Relaxed structures from a DFT study of Al substituting for Si at the coincidence interface of Si-terminated CoSi2(111) with Ta-terminated WC-type TaN(0001)

They can include metastable forms and reference structures, such as a clean host or a free molecule. Learned potentials proposed many of the starting structures, and made any amorphous part.

A periodic cell (AlCo35N36Si69Ta48), relaxed in r2SCAN with the first 45 atoms held:
189
Lattice="9.3964 3.255 0 -7.5171 6.51 0 -0.1639 0.9145 26.5371" pbc="T T T"
Si 1.687 0.742 0.128
Si -0.131 4.011 0.103
Si 3.576 4.045 0.129
Si 7.318 3.988 0.099
Si -3.946 4.058 0.101
Si -2.024 7.272 0.135
Si 1.707 7.274 0.096
N 1.868 2.199 21.622
N -0.972 2.737 21.575
N 6.531 3.838 21.599
N 3.727 4.382 21.619
N 0.939 4.903 21.608
N -1.88 5.462 21.583
N -4.708 6.033 21.604
N 5.61 6.568 21.572
N -2.832 8.194 21.626
N 2.803 7.103 21.67
N -0.011 7.632 21.677
N 1.852 9.805 21.669
Ta 0.573 3.221 23.025
Ta 5.259 4.99 23.018
Ta -3.072 6.56 23.031
Ta -2.212 3.837 23.082
Ta 8.086 4.396 23.073
Ta 2.438 5.461 23.113
Ta -0.325 5.97 23.085
Ta -5.94 7.055 23.11
Ta 4.397 7.661 23.074
Ta -1.253 8.77 23.114
Ta 3.425 2.756 23.169
Ta 1.547 8.18 23.328
Si 5.187 3.729 25.204
Si 1.699 3.808 25.207
Si 3.328 7.011 25.234
Si -0.369 7.232 25.238
Si -4.138 7.261 25.209
Si 1.672 10.322 25.232
Si -2.219 3.852 25.54
Co -0.35 2.758 25.626
Co -2.204 6.015 25.647
Co 5.301 6.028 25.629
Co -5.937 5.936 25.697
Co 1.456 6.027 25.702
Co -0.284 9.345 25.703
Co 3.421 2.764 26.134
Si -0.179 1.839 1.575
Si -5.812 5.096 1.585
Si -2.042 5.106 1.581
Si 1.697 5.106 1.588
Si 5.458 5.114 1.576
Si -0.166 8.367 1.589
Si 3.584 1.847 1.792
Co -3.924 4.021 2.346
Co -0.176 4.008 2.35
Co 7.337 4.029 2.348
Co 1.669 0.74 2.38
Co 3.583 4.056 2.382
Co -2.017 7.258 2.388
Co 1.705 7.273 2.352
Si -2.055 2.936 3.159
Si 1.695 2.931 3.159
Si 5.472 2.943 3.158
Si -3.93 6.18 3.158
Si -0.151 6.169 3.159
Si 3.589 6.216 3.151
Si 1.677 9.433 3.164
Si -3.93 4.02 4.666
Si -0.178 4.014 4.672
Si 3.579 4.016 4.687
Si 7.336 4.029 4.672
Si -5.821 7.263 4.685
Si -2.053 7.278 4.694
Si 1.697 7.271 4.673
Co 1.701 2.92 5.446
Co 5.464 2.942 5.448
Co -3.928 6.189 5.445
Co 3.585 6.187 5.435
Co -2.057 2.943 5.463
Co -0.182 6.184 5.452
Co 1.688 9.442 5.455
Si -0.185 1.847 6.222
Si 3.587 1.849 6.219
Si -2.054 5.106 6.25
Si 1.703 5.099 6.187
Si 5.463 5.111 6.234
Si -0.183 8.355 6.227
Si 3.582 8.357 6.177
Si 1.695 2.918 7.738
Si 5.471 2.956 7.733
Si -3.904 6.206 7.733
Si 3.578 6.159 7.733
Si 1.688 9.433 7.748
Si -2.08 2.958 7.76
Si -0.188 6.179 7.753
Co -0.223 1.861 8.548
Co 3.623 1.871 8.538
Co 1.692 5.076 8.463
Co 3.625 8.333 8.459
Co -0.209 8.352 8.54
Co -2.065 5.114 8.594
Co 5.456 5.104 8.564
Si -5.812 7.264 9.118
Si 1.722 7.265 9.22
Si -3.921 4.011 9.345
Si -0.19 4.035 9.349
Si 3.564 4.027 9.332
Si 7.322 4.006 9.32
Si -2.063 7.271 9.365
Si 3.635 8.359 10.708
Si -0.218 1.884 10.799
Si 3.572 1.859 10.793
Al 1.697 5.091 10.799
Si 5.443 5.096 10.826
Si -0.196 8.377 10.778
Si -2.067 5.124 10.863
Co -5.847 7.299 11.323
Co 1.77 7.386 11.498
Co 7.255 3.912 11.768
Co -3.845 3.959 11.835
Co 3.57 4.069 11.831
Co -0.247 4.095 11.887
Co -2.137 7.213 11.936
Si -0.049 6.394 12.092
Si -2.012 2.756 12.229
Si 1.704 2.824 12.239
Si 5.332 2.917 12.178
Si 3.6 6.287 12.158
Si 1.801 9.542 12.244
Si -4.2 6.178 12.263
Ta 5.329 4.941 14.13
Ta 3.446 2.785 14.298
Ta 8.128 4.364 14.331
Ta 2.455 5.448 14.302
Ta -5.953 7.123 14.269
Ta 4.39 7.665 14.332
Ta 0.546 3.312 14.423
Ta -2.212 3.904 14.414
Ta -0.387 5.971 14.449
Ta 1.553 8.112 14.354
Ta -1.205 8.68 14.369
Ta -3.101 6.582 14.457
N 3.746 4.386 15.74
N 1.872 2.222 15.797
N -0.983 2.748 15.848
N 6.562 3.846 15.767
N -4.718 6.022 15.817
N 5.601 6.56 15.784
N 2.807 7.075 15.808
N -2.816 8.2 15.847
N 1.869 9.795 15.788
N 0.919 4.913 15.873
N -1.911 5.476 15.917
N -0.002 7.626 15.869
Ta 3.432 2.759 17.249
Ta 5.303 4.926 17.214
Ta 0.61 3.29 17.28
Ta -2.22 3.833 17.283
Ta 8.125 4.378 17.255
Ta 2.493 5.465 17.256
Ta -0.325 6.01 17.31
Ta -3.157 6.562 17.297
Ta -5.971 7.096 17.25
Ta 4.358 7.636 17.255
Ta 1.555 8.179 17.278
Ta -1.267 8.73 17.273
N 1.868 2.207 18.716
N -0.963 2.744 18.72
N 6.555 3.843 18.703
N 3.741 4.383 18.703
N 0.932 4.924 18.728
N -1.895 5.466 18.734
N -4.726 6.011 18.718
N 5.609 6.549 18.702
N 2.799 7.095 18.73
N -0.009 7.643 18.744
N -2.836 8.193 18.727
N 1.861 9.802 18.726
Ta 5.3 4.924 20.146
Ta 3.427 2.757 20.182
Ta 0.612 3.291 20.164
Ta -2.213 3.837 20.161
Ta 8.119 4.372 20.17
Ta 2.491 5.47 20.183
Ta -0.321 6.01 20.19
Ta -3.15 6.558 20.17
Ta -5.973 7.094 20.182
Ta 4.36 7.645 20.171
Ta 1.549 8.18 20.23
Ta -1.27 8.722 20.188

A periodic cell (AlCo35N36Si69Ta48), relaxed in r2SCAN with the first 45 atoms held:
189
Lattice="9.3964 3.255 0 -7.5171 6.51 0 -0.1639 0.9145 26.5371" pbc="T T T"
Si 1.687 0.742 0.128
Si -0.131 4.011 0.103
Si 3.576 4.045 0.129
Si 7.318 3.988 0.099
Si -3.946 4.058 0.101
Si -2.024 7.272 0.135
Si 1.707 7.274 0.096
N 1.868 2.199 21.622
N -0.972 2.737 21.575
N 6.531 3.838 21.599
N 3.727 4.382 21.619
N 0.939 4.903 21.608
N -1.88 5.462 21.583
N -4.708 6.033 21.604
N 5.61 6.568 21.572
N -2.832 8.194 21.626
N 2.803 7.103 21.67
N -0.011 7.632 21.677
N 1.852 9.805 21.669
Ta 0.573 3.221 23.025
Ta 5.259 4.99 23.018
Ta -3.072 6.56 23.031
Ta -2.212 3.837 23.082
Ta 8.086 4.396 23.073
Ta 2.438 5.461 23.113
Ta -0.325 5.97 23.085
Ta -5.94 7.055 23.11
Ta 4.397 7.661 23.074
Ta -1.253 8.77 23.114
Ta 3.425 2.756 23.169
Ta 1.547 8.18 23.328
Si 5.187 3.729 25.204
Si 1.699 3.808 25.207
Si 3.328 7.011 25.234
Si -0.369 7.232 25.238
Si -4.138 7.261 25.209
Si 1.672 10.322 25.232
Si -2.219 3.852 25.54
Co -0.35 2.758 25.626
Co -2.204 6.015 25.647
Co 5.301 6.028 25.629
Co -5.937 5.936 25.697
Co 1.456 6.027 25.702
Co -0.284 9.345 25.703
Co 3.421 2.764 26.134
Si -0.177 1.841 1.574
Si -5.811 5.098 1.585
Si -2.041 5.108 1.581
Si 1.699 5.108 1.588
Si 5.46 5.117 1.575
Si -0.164 8.368 1.588
Si 3.587 1.85 1.791
Co -3.923 4.024 2.345
Co -0.174 4.011 2.349
Co 7.339 4.031 2.346
Co 1.672 0.744 2.379
Co 3.586 4.059 2.382
Co -2.014 7.26 2.388
Co 1.707 7.275 2.351
Si -2.053 2.939 3.155
Si 1.699 2.935 3.158
Si 5.474 2.946 3.158
Si -3.927 6.183 3.158
Si -0.148 6.171 3.16
Si 3.591 6.218 3.153
Si 1.68 9.436 3.161
Si 1.701 0.762 4.684
Si -3.93 4.024 4.665
Si -0.172 4.019 4.671
Si 3.586 4.024 4.687
Si 7.341 4.033 4.668
Si -2.045 7.281 4.694
Si 1.7 7.275 4.673
Co 1.709 2.932 5.445
Co 5.471 2.947 5.448
Co -3.924 6.195 5.444
Co 3.585 6.192 5.439
Co 1.693 9.448 5.449
Co -2.054 2.949 5.456
Co -0.173 6.185 5.455
Si -0.178 1.856 6.206
Si 3.594 1.856 6.216
Si -2.05 5.111 6.245
Si 1.707 5.104 6.211
Si 5.466 5.116 6.227
Si -0.177 8.36 6.223
Si 3.586 8.364 6.175
Si 1.708 2.936 7.735
Si 5.479 2.964 7.737
Si -3.895 6.215 7.732
Si 3.578 6.165 7.731
Si 1.694 9.446 7.739
Si -2.078 2.962 7.752
Si -0.18 6.182 7.751
Co -0.207 1.881 8.522
Co 3.625 1.883 8.531
Co 1.699 5.087 8.519
Co 3.633 8.34 8.457
Co -0.197 8.351 8.535
Co -2.054 5.119 8.586
Co 5.453 5.118 8.554
Si -5.809 7.274 9.109
Si 1.73 7.282 9.202
Si -3.908 4.021 9.345
Si 7.333 4.017 9.296
Si -0.18 4.041 9.352
Si 3.577 4.036 9.351
Si -2.057 7.279 9.368
Si 3.639 8.352 10.705
Si 3.548 1.842 10.784
Si -0.207 1.885 10.771
Si -2.05 5.121 10.847
Si 1.695 5.114 10.77
Si 5.455 5.133 10.821
Si -0.181 8.385 10.786
Co -5.858 7.284 11.314
Co 1.784 7.328 11.464
Co 7.323 3.967 11.678
Co -0.179 4.131 11.824
Co 3.487 4.126 11.787
Co -3.82 3.977 11.86
Co -2.145 7.162 11.944
Al 5.34 2.938 12.109
Si -0.036 6.393 12.095
Si -1.956 2.782 12.234
Si 1.7 2.808 12.232
Si 3.619 6.305 12.175
Si 1.792 9.518 12.228
Si -4.222 6.186 12.271
Ta 5.321 4.944 14.142
Ta 3.441 2.785 14.294
Ta 8.115 4.353 14.32
Ta 2.456 5.45 14.309
Ta -5.96 7.118 14.264
Ta 4.395 7.668 14.345
Ta 0.543 3.305 14.418
Ta -2.212 3.9 14.417
Ta 1.558 8.104 14.353
Ta -1.198 8.675 14.385
Ta -0.38 5.969 14.451
Ta -3.098 6.586 14.45
N 3.747 4.384 15.742
N 1.867 2.22 15.795
N -0.984 2.743 15.844
N 6.559 3.844 15.774
N -4.718 6.024 15.818
N 5.603 6.56 15.794
N 2.808 7.074 15.814
N -2.816 8.199 15.845
N 1.867 9.791 15.785
N 0.92 4.908 15.872
N -1.911 5.477 15.918
N -0.004 7.624 15.871
Ta 3.431 2.758 17.248
Ta 5.303 4.925 17.217
Ta -5.972 7.095 17.249
Ta 0.609 3.288 17.279
Ta -2.22 3.832 17.283
Ta 8.124 4.376 17.253
Ta 2.492 5.464 17.258
Ta -0.325 6.008 17.311
Ta -3.158 6.562 17.296
Ta 4.359 7.636 17.259
Ta 1.554 8.178 17.279
Ta -1.268 8.73 17.276
N 1.867 2.206 18.715
N -0.963 2.743 18.719
N 6.555 3.842 18.704
N 3.74 4.381 18.704
N 0.931 4.922 18.728
N -1.896 5.466 18.734
N -4.726 6.012 18.718
N 5.609 6.549 18.704
N 2.798 7.095 18.731
N -0.01 7.642 18.745
N -2.837 8.193 18.727
N 1.86 9.802 18.725
Ta 5.3 4.923 20.147
Ta 3.427 2.756 20.182
Ta 0.612 3.291 20.163
Ta -2.213 3.837 20.161
Ta 8.119 4.372 20.17
Ta 2.491 5.469 20.184
Ta -0.321 6.01 20.191
Ta -3.15 6.558 20.17
Ta -5.974 7.094 20.182
Ta 4.36 7.645 20.172
Ta 1.549 8.18 20.23
Ta -1.27 8.722 20.189

A periodic cell (AlCo35N36Si69Ta48), relaxed in r2SCAN with the first 45 atoms held:
189
Lattice="9.3964 3.255 0 -7.5171 6.51 0 -0.1639 0.9145 26.5371" pbc="T T T"
Si 1.687 0.742 0.128
Si -0.131 4.011 0.103
Si 3.576 4.045 0.129
Si 7.318 3.988 0.099
Si -3.946 4.058 0.101
Si -2.024 7.272 0.135
Si 1.707 7.274 0.096
N 1.868 2.199 21.622
N -0.972 2.737 21.575
N 6.531 3.838 21.599
N 3.727 4.382 21.619
N 0.939 4.903 21.608
N -1.88 5.462 21.583
N -4.708 6.033 21.604
N 5.61 6.568 21.572
N -2.832 8.194 21.626
N 2.803 7.103 21.67
N -0.011 7.632 21.677
N 1.852 9.805 21.669
Ta 0.573 3.221 23.025
Ta 5.259 4.99 23.018
Ta -3.072 6.56 23.031
Ta -2.212 3.837 23.082
Ta 8.086 4.396 23.073
Ta 2.438 5.461 23.113
Ta -0.325 5.97 23.085
Ta -5.94 7.055 23.11
Ta 4.397 7.661 23.074
Ta -1.253 8.77 23.114
Ta 3.425 2.756 23.169
Ta 1.547 8.18 23.328
Si 5.187 3.729 25.204
Si 1.699 3.808 25.207
Si 3.328 7.011 25.234
Si -0.369 7.232 25.238
Si -4.138 7.261 25.209
Si 1.672 10.322 25.232
Si -2.219 3.852 25.54
Co -0.35 2.758 25.626
Co -2.204 6.015 25.647
Co 5.301 6.028 25.629
Co -5.937 5.936 25.697
Co 1.456 6.027 25.702
Co -0.284 9.345 25.703
Co 3.421 2.764 26.134
Si -0.178 1.838 1.574
Si -5.812 5.094 1.584
Si -2.042 5.105 1.581
Si 1.698 5.104 1.588
Si 5.459 5.113 1.574
Si -0.165 8.365 1.589
Si 3.586 1.844 1.792
Co -3.925 4.019 2.344
Co -0.176 4.007 2.349
Co 7.338 4.027 2.345
Co 1.671 0.739 2.378
Co 3.585 4.053 2.38
Co -2.014 7.255 2.387
Co 1.706 7.271 2.35
Si 3.59 6.213 3.149
Si -2.054 2.934 3.155
Si 1.697 2.929 3.157
Si 5.474 2.94 3.157
Si -3.928 6.177 3.155
Si -0.15 6.166 3.161
Si 1.678 9.431 3.159
Si -3.932 4.015 4.663
Si -0.175 4.011 4.671
Si 3.582 4.011 4.685
Si 7.337 4.024 4.667
Si -5.817 7.261 4.681
Si -2.045 7.271 4.692
Si 1.698 7.266 4.671
Co 1.705 2.919 5.445
Co 5.467 2.936 5.449
Co -3.923 6.186 5.441
Co 3.582 6.178 5.435
Co 1.69 9.439 5.447
Co -2.058 2.94 5.456
Co -0.174 6.177 5.457
Si -0.184 1.846 6.207
Si 3.591 1.844 6.214
Si -2.05 5.101 6.245
Si 1.705 5.09 6.211
Si 5.464 5.105 6.228
Si -0.179 8.35 6.224
Si 3.584 8.352 6.164
Si 1.699 2.916 7.728
Si 5.479 2.951 7.732
Si 3.576 6.145 7.725
Si -3.895 6.2 7.725
Si 1.688 9.429 7.735
Si -2.085 2.951 7.753
Si -0.18 6.17 7.754
Co 3.631 8.319 8.441
Co -0.222 1.863 8.525
Co 3.626 1.869 8.537
Co 1.696 5.06 8.52
Co -0.198 8.346 8.539
Co -2.057 5.108 8.589
Co 5.45 5.101 8.559
Si -5.818 7.248 9.071
Si 1.73 7.261 9.185
Si -3.91 4.008 9.344
Si -0.19 4.025 9.348
Si 3.575 4.023 9.336
Si 7.322 4 9.32
Si -2.05 7.265 9.358
Si 3.64 8.346 10.698
Si -0.205 1.873 10.779
Si 3.61 1.858 10.786
Si 1.7 5.054 10.774
Si 5.446 5.105 10.819
Si -0.183 8.36 10.793
Si -2.056 5.119 10.855
Co -5.791 7.317 11.256
Co 1.795 7.244 11.427
Co 7.196 3.921 11.754
Co -0.196 4.095 11.815
Co 3.533 4.086 11.806
Co -3.815 3.96 11.857
Co -2.113 7.204 11.93
Si -0.031 6.351 12.079
Si -1.962 2.75 12.24
Si 1.704 2.8 12.229
Si 5.304 2.916 12.181
Si 3.63 6.28 12.157
Al 1.808 9.5 12.166
Si -4.207 6.185 12.257
Ta 5.325 4.942 14.127
Ta 3.439 2.792 14.298
Ta 8.132 4.36 14.342
Ta 2.457 5.455 14.306
Ta -5.951 7.121 14.287
Ta 4.388 7.67 14.329
Ta 0.546 3.31 14.413
Ta -2.212 3.902 14.418
Ta -0.386 5.979 14.445
Ta 1.55 8.114 14.383
Ta -1.201 8.683 14.361
Ta -3.1 6.582 14.451
N 3.745 4.387 15.745
N 1.87 2.225 15.798
N -0.981 2.749 15.849
N 6.561 3.847 15.768
N -4.717 6.023 15.819
N 5.603 6.56 15.784
N 2.807 7.075 15.817
N -2.818 8.201 15.843
N 1.869 9.795 15.803
N 0.918 4.914 15.869
N -1.911 5.478 15.917
N -0.006 7.627 15.873
Ta 3.432 2.761 17.249
Ta 5.303 4.927 17.214
Ta 0.61 3.292 17.279
Ta -2.219 3.834 17.283
Ta 8.125 4.38 17.258
Ta 2.492 5.466 17.258
Ta -0.326 6.01 17.31
Ta -3.157 6.563 17.296
Ta -5.971 7.097 17.255
Ta 4.359 7.637 17.256
Ta 1.554 8.18 17.285
Ta -1.268 8.731 17.273
N 1.868 2.208 18.717
N -0.962 2.745 18.72
N 6.554 3.843 18.704
N 3.741 4.383 18.704
N 0.931 4.924 18.728
N -1.896 5.467 18.734
N -4.725 6.012 18.719
N 5.609 6.55 18.703
N 2.799 7.096 18.732
N -0.011 7.644 18.745
N -2.837 8.194 18.727
N 1.861 9.803 18.73
Ta 5.3 4.924 20.146
Ta 3.427 2.757 20.182
Ta 0.612 3.292 20.164
Ta -2.213 3.838 20.161
Ta 8.119 4.373 20.172
Ta 2.491 5.47 20.184
Ta -0.321 6.01 20.19
Ta -3.15 6.559 20.17
Ta -5.973 7.094 20.183
Ta 4.36 7.645 20.172
Ta 1.549 8.18 20.232
Ta -1.27 8.722 20.188

A slab (AlCo35N36Si69Ta48), relaxed in r2SCAN with the first 45 atoms held:
189
Lattice="9.3964 3.255 0 -7.5171 6.51 0 0 0 37.41" pbc="T T F"
N -0.974 2.744 13.722
N -3.788 3.32 13.722
N 6.529 3.841 13.749
N 0.934 4.908 13.749
N -1.882 5.469 13.722
N -4.71 6.039 13.749
N -0.03 0.044 13.817
N 4.682 1.687 13.768
N 1.865 2.205 13.768
N 3.722 4.386 13.768
N 2.799 7.108 13.817
N -0.016 7.635 13.817
Ta -1.312 1.146 15.223
Ta 0.571 3.227 15.17
Ta -2.215 3.844 15.227
Ta -5.002 4.412 15.223
Ta 5.255 4.995 15.17
Ta -0.329 5.974 15.223
Ta -3.073 6.565 15.17
Ta 1.574 0.55 15.258
Ta 6.261 2.263 15.258
Ta 3.423 2.759 15.314
Ta 2.434 5.465 15.258
Ta 1.544 8.184 15.473
Si -0.207 0.553 17.38
Si 5.188 3.728 17.352
Si 1.702 3.803 17.352
Si 3.328 7.006 17.38
Si -0.368 7.228 17.38
Si -4.138 7.257 17.352
Si -2.215 3.844 17.686
Co -0.345 2.753 17.779
Co 7.234 2.831 17.846
Co -5.937 5.933 17.846
Co -2.204 6.009 17.779
Co 1.456 6.023 17.846
Co 5.302 6.026 17.779
Co 3.423 2.759 18.279
Si 1.526 1.652 18.813
Si -0.294 4.922 18.784
Si 7.155 4.897 18.784
Si -4.108 4.968 18.784
Si 3.413 4.956 18.813
Si -2.187 8.18 18.813
Si 1.544 8.184 18.778
Ta 1.543 0.589 6.506
Ta -1.275 1.131 6.504
Ta 6.243 2.217 6.506
Ta 3.423 2.76 6.504
Ta 0.605 3.303 6.502
Ta -2.215 3.845 6.499
Ta -5.035 4.388 6.504
Ta 5.302 4.929 6.502
Ta 2.483 5.473 6.506
Ta -0.335 6.016 6.504
Ta -3.155 6.558 6.502
Ta 1.544 8.185 6.511
N -0.022 0.045 7.984
N 4.677 1.676 7.979
N 1.858 2.216 7.979
N -0.962 2.758 7.976
N -3.782 3.303 7.976
N 6.555 3.844 7.979
N 3.735 4.387 7.979
N 0.918 4.93 7.979
N -1.9 5.473 7.976
N -4.721 6.015 7.979
N 2.795 7.101 7.984
N -0.02 7.643 7.984
Ta 1.543 0.589 9.412
Ta -1.275 1.13 9.409
Ta 6.243 2.216 9.412
Ta 3.423 2.759 9.409
Ta 0.605 3.301 9.405
Ta -2.215 3.844 9.4
Ta -5.036 4.388 9.409
Ta 5.301 4.929 9.405
Ta 2.483 5.473 9.412
Ta -0.334 6.016 9.409
Ta -3.154 6.558 9.405
Ta 1.544 8.184 9.424
N -0.024 0.041 10.88
N 4.678 1.679 10.866
N 1.86 2.214 10.866
N -0.964 2.755 10.857
N -3.784 3.306 10.857
N 6.554 3.842 10.862
N 3.732 4.386 10.866
N 0.92 4.93 10.862
N -1.897 5.473 10.857
N -4.722 6.017 10.862
N 2.793 7.104 10.88
N -0.017 7.643 10.88
Ta 1.541 0.589 12.331
Ta -1.28 1.123 12.32
Ta 6.244 2.214 12.331
Ta 3.423 2.759 12.331
Ta 0.607 3.297 12.304
Ta -2.215 3.844 12.299
Ta -5.039 4.396 12.32
Ta 5.297 4.929 12.304
Ta 2.485 5.475 12.331
Ta -0.325 6.014 12.32
Ta -3.152 6.562 12.304
Ta 1.544 8.184 12.376
Si -0.34 2.75 20.259
Si 7.19 2.763 20.268
Si -5.973 6.006 20.268
Si -2.203 6.015 20.258
Si 1.538 6.017 20.268
Si 5.297 6.023 20.259
Si 3.425 2.759 20.471
Co -4.086 4.932 21.031
Co -0.336 4.921 21.032
Co 7.175 4.935 21.031
Co 1.543 8.183 21.037
Co 1.509 1.653 21.07
Co 3.424 4.969 21.07
Co -2.178 8.163 21.07
Si -0.363 0.577 21.845
Si -2.215 3.844 21.832
Si 1.537 3.846 21.845
Si 5.31 3.848 21.843
Si -4.092 7.091 21.845
Si -0.311 7.08 21.848
Si 3.427 7.127 21.843
Si 1.54 1.671 23.379
Si -4.095 4.931 23.353
Si -0.334 4.926 23.355
Si 3.427 4.931 23.378
Si 7.183 4.933 23.353
Si -2.208 8.18 23.379
Si 1.545 8.183 23.361
Co -0.343 0.587 24.133
Co -2.217 3.848 24.125
Co 1.546 3.842 24.132
Co 5.311 3.842 24.132
Co -4.094 7.096 24.132
Co -0.328 7.091 24.141
Co 3.425 7.1 24.133
Si -0.338 2.759 24.88
Si 3.426 2.756 24.889
Si 7.185 2.753 24.893
Si -5.977 6.014 24.886
Si -2.217 6.014 24.888
Si 1.547 6.006 24.892
Si 5.304 6.013 24.882
Si -0.331 0.586 26.446
Si 1.543 3.832 26.444
Si 5.327 3.849 26.432
Si -2.236 3.857 26.43
Si -4.101 7.101 26.444
Si -0.332 7.092 26.446
Si 3.422 7.071 26.435
Co 7.187 2.749 27.198
Co -0.387 2.782 27.177
Co 3.473 2.784 27.184
Co -5.974 5.954 27.181
Co -2.217 6.016 27.194
Co 1.544 6.003 27.197
Co 5.303 6.008 27.191
Al 1.545 1.669 28.009
Si -4.09 4.922 27.977
Si -0.337 4.925 27.976
Si 3.425 4.924 27.984
Si 7.18 4.918 27.978
Si -2.21 8.178 27.984
Si 1.545 8.171 27.981
Si 7.181 2.75 29.501
Si -0.337 2.752 29.505
Si 3.423 2.756 29.507
Si -5.973 6.01 29.506
Si -2.214 6.012 29.498
Si 1.542 6.01 29.501
Si 5.301 6.008 29.496
Co -4.086 4.921 30.265
Co -0.335 4.924 30.263
Co 3.421 4.931 30.273
Co 7.176 4.917 30.266
Co -2.214 8.174 30.272
Co 1.542 8.178 30.269
Co 1.543 1.668 30.385
Si -0.346 0.578 30.936
Si -2.212 3.834 30.913
Si 1.544 3.849 30.935
Si 5.298 3.836 30.917
Si -4.088 7.086 30.936
Si -0.335 7.091 30.924
Si 3.425 7.099 30.918

A slab (AlCo35N36Si69Ta48), relaxed in r2SCAN with the first 45 atoms held:
189
Lattice="9.3964 3.255 0 -7.5171 6.51 0 0 0 37.41" pbc="T T F"
N -0.974 2.744 13.722
N -3.788 3.32 13.722
N 6.529 3.841 13.749
N 0.934 4.908 13.749
N -1.882 5.469 13.722
N -4.71 6.039 13.749
N -0.03 0.044 13.817
N 4.682 1.687 13.768
N 1.865 2.205 13.768
N 3.722 4.386 13.768
N 2.799 7.108 13.817
N -0.016 7.635 13.817
Ta -1.312 1.146 15.223
Ta 0.571 3.227 15.17
Ta -2.215 3.844 15.227
Ta -5.002 4.412 15.223
Ta 5.255 4.995 15.17
Ta -0.329 5.974 15.223
Ta -3.073 6.565 15.17
Ta 1.574 0.55 15.258
Ta 6.261 2.263 15.258
Ta 3.423 2.759 15.314
Ta 2.434 5.465 15.258
Ta 1.544 8.184 15.473
Si -0.207 0.553 17.38
Si 5.188 3.728 17.352
Si 1.702 3.803 17.352
Si 3.328 7.006 17.38
Si -0.368 7.228 17.38
Si -4.138 7.257 17.352
Si -2.215 3.844 17.686
Co -0.345 2.753 17.779
Co 7.234 2.831 17.846
Co -5.937 5.933 17.846
Co -2.204 6.009 17.779
Co 1.456 6.023 17.846
Co 5.302 6.026 17.779
Co 3.423 2.759 18.279
Si 1.526 1.652 18.813
Si -0.294 4.922 18.784
Si 7.155 4.897 18.784
Si -4.108 4.968 18.784
Si 3.413 4.956 18.813
Si -2.187 8.18 18.813
Si 1.544 8.184 18.778
Ta 1.543 0.589 6.506
Ta -1.275 1.131 6.505
Ta 6.243 2.217 6.506
Ta 3.423 2.76 6.504
Ta 0.605 3.303 6.502
Ta -2.215 3.845 6.5
Ta -5.035 4.388 6.505
Ta 5.302 4.929 6.502
Ta 2.483 5.473 6.506
Ta -0.335 6.016 6.505
Ta -3.155 6.558 6.502
Ta 1.544 8.185 6.511
N -0.022 0.045 7.984
N 4.677 1.676 7.98
N 1.858 2.216 7.98
N -0.962 2.758 7.977
N -3.782 3.303 7.977
N 6.555 3.844 7.98
N 3.735 4.387 7.98
N 0.918 4.93 7.98
N -1.9 5.473 7.977
N -4.721 6.016 7.98
N 2.795 7.101 7.984
N -0.02 7.643 7.984
Ta 1.543 0.589 9.412
Ta -1.275 1.13 9.409
Ta 6.243 2.216 9.412
Ta 3.423 2.759 9.409
Ta 0.605 3.301 9.405
Ta -2.215 3.844 9.401
Ta -5.036 4.388 9.409
Ta 5.301 4.929 9.405
Ta 2.483 5.473 9.412
Ta -0.334 6.016 9.409
Ta -3.154 6.558 9.405
Ta 1.544 8.184 9.424
N -0.024 0.041 10.88
N 4.678 1.679 10.866
N 1.86 2.214 10.866
N -0.964 2.755 10.858
N -3.784 3.306 10.857
N 6.554 3.842 10.863
N 3.732 4.386 10.866
N 0.92 4.93 10.862
N -1.896 5.473 10.857
N -4.722 6.017 10.863
N 2.793 7.104 10.88
N -0.017 7.643 10.88
Ta 1.541 0.589 12.331
Ta -1.28 1.123 12.32
Ta 6.244 2.214 12.331
Ta 3.423 2.759 12.331
Ta 0.607 3.297 12.304
Ta -2.215 3.844 12.299
Ta -5.039 4.396 12.32
Ta 5.297 4.929 12.304
Ta 2.485 5.475 12.331
Ta -0.325 6.014 12.321
Ta -3.152 6.562 12.304
Ta 1.544 8.184 12.376
Si -0.341 2.749 20.259
Si 7.189 2.763 20.268
Si -5.972 6.006 20.268
Si -2.203 6.014 20.258
Si 1.537 6.018 20.268
Si 5.297 6.023 20.259
Si 3.424 2.759 20.471
Co -4.086 4.932 21.032
Co -0.337 4.92 21.032
Co 7.174 4.934 21.032
Co 1.544 8.184 21.038
Co 1.508 1.653 21.071
Co 3.422 4.97 21.072
Co -2.179 8.164 21.071
Si -0.364 0.578 21.846
Si -2.215 3.843 21.838
Si 1.536 3.846 21.846
Si 5.308 3.848 21.846
Si -4.092 7.091 21.845
Si -0.312 7.079 21.846
Si 3.428 7.128 21.846
Si 1.539 1.671 23.379
Si -4.09 4.931 23.353
Si -0.335 4.926 23.354
Si 3.425 4.935 23.38
Si 7.18 4.931 23.353
Si -2.208 8.18 23.379
Si 1.545 8.184 23.36
Co -0.343 0.587 24.137
Co -2.214 3.842 24.13
Co 1.545 3.843 24.136
Co 5.304 3.842 24.136
Co -4.093 7.098 24.136
Co -0.328 7.091 24.136
Co 3.428 7.107 24.137
Si -0.337 2.757 24.883
Si 3.423 2.757 24.893
Si 7.18 2.752 24.887
Si -5.975 6.017 24.888
Si -2.213 6.01 24.883
Si 1.549 6.012 24.887
Si 5.304 6.013 24.884
Si -0.338 0.583 26.44
Si -2.213 3.84 26.439
Si 1.547 3.84 26.441
Si 5.304 3.838 26.441
Si -4.094 7.096 26.44
Si -0.33 7.091 26.44
Si 3.427 7.099 26.44
Co 7.183 2.748 27.191
Co -0.333 2.752 27.186
Co 3.425 2.754 27.197
Co -5.975 6.012 27.192
Co -2.212 6.011 27.186
Co 1.551 6.01 27.191
Co 5.302 6.008 27.187
Si 1.545 1.671 27.977
Si -4.087 4.922 27.965
Si -0.335 4.919 27.965
Si 3.428 4.921 27.978
Si 7.182 4.926 27.965
Si -2.214 8.175 27.976
Si 1.546 8.177 27.974
Si 7.186 2.739 29.489
Si -0.333 2.753 29.505
Si 3.424 2.755 29.497
Si -5.988 6.013 29.489
Si -2.214 6.013 29.505
Si 1.555 6.02 29.489
Si 5.3 6.008 29.506
Co -4.127 4.943 30.239
Co -0.3 4.943 30.238
Co 7.183 4.882 30.238
Co 1.557 1.655 30.263
Co 3.407 4.918 30.265
Co -2.21 8.194 30.263
Co 1.546 8.177 30.268
Si -0.332 0.59 30.921
Si 1.535 3.823 30.916
Si 5.297 3.852 30.915
Si -4.076 7.091 30.915
Si -0.342 7.089 30.919
Si 3.431 7.087 30.921
Al -2.213 3.836 31.064
